Relaxed structures from a DFT study of the midpoint of the slip by 1/2[1-11] on (110) in Mo (Im-3m)

They can include metastable forms and reference structures, such as a clean host or a free molecule. Learned potentials proposed many of the starting structures, and made any amorphous part.

The alloy (Mo72), relaxed in r2SCAN with the slip held at 50% of its length:
72
Lattice="7.2753 -5.1444 0 1.8188 10.2888 0 -1.3641 0 13.5441" pbc="T T T"
Mo 6.821 -3.858 1.275
Mo 3.183 -1.286 1.275
Mo 5.911 -1.286 1.275
Mo 2.274 1.286 1.275
Mo 5.002 1.286 1.275
Mo 7.73 1.286 1.275
Mo 1.364 3.858 1.275
Mo 4.092 3.858 1.275
Mo 6.821 3.858 1.275
Mo 3.183 6.431 1.275
Mo 5.911 6.431 1.275
Mo 2.274 9.003 1.275
Mo 5.002 -2.572 3.498
Mo 1.364 0 3.498
Mo 4.092 0 3.498
Mo 6.821 0 3.498
Mo 0.455 2.572 3.498
Mo 3.183 2.572 3.498
Mo 5.911 2.572 3.498
Mo 2.274 5.144 3.498
Mo 5.002 5.144 3.498
Mo 7.73 5.144 3.498
Mo 1.364 7.717 3.498
Mo 4.092 7.717 3.498
Mo 6.821 -3.858 5.718
Mo 3.183 -1.286 5.718
Mo 5.911 -1.286 5.718
Mo 2.274 1.286 5.718
Mo 5.002 1.286 5.718
Mo 7.73 1.286 5.718
Mo 1.364 3.858 5.718
Mo 4.092 3.858 5.718
Mo 6.821 3.858 5.718
Mo 3.183 6.431 5.718
Mo 5.911 6.431 5.718
Mo 2.274 9.003 5.718
Mo 5.002 -2.572 7.948
Mo 1.364 0 7.948
Mo 4.092 0 7.948
Mo 6.821 0 7.948
Mo 0.455 2.572 7.948
Mo 3.183 2.572 7.948
Mo 5.911 2.572 7.948
Mo 2.274 5.144 7.948
Mo 5.002 5.144 7.948
Mo 7.73 5.144 7.948
Mo 1.364 7.717 7.948
Mo 4.092 7.717 7.948
Mo 3.183 -1.286 10.168
Mo 5.911 -1.286 10.168
Mo -0.455 1.286 10.168
Mo 2.274 1.286 10.168
Mo 5.002 1.286 10.168
Mo 1.364 3.858 10.168
Mo 4.092 3.858 10.168
Mo 6.821 3.858 10.168
Mo 0.455 6.431 10.168
Mo 3.183 6.431 10.168
Mo 5.911 6.431 10.168
Mo 2.274 9.003 10.168
Mo 5.002 -2.572 12.39
Mo 1.364 0 12.39
Mo 4.092 0 12.39
Mo 6.821 0 12.39
Mo 0.455 2.572 12.39
Mo 3.183 2.572 12.39
Mo 5.911 2.572 12.39
Mo 2.274 5.144 12.39
Mo 5.002 5.144 12.39
Mo 7.73 5.144 12.39
Mo 1.364 7.717 12.39
Mo 4.092 7.717 12.39
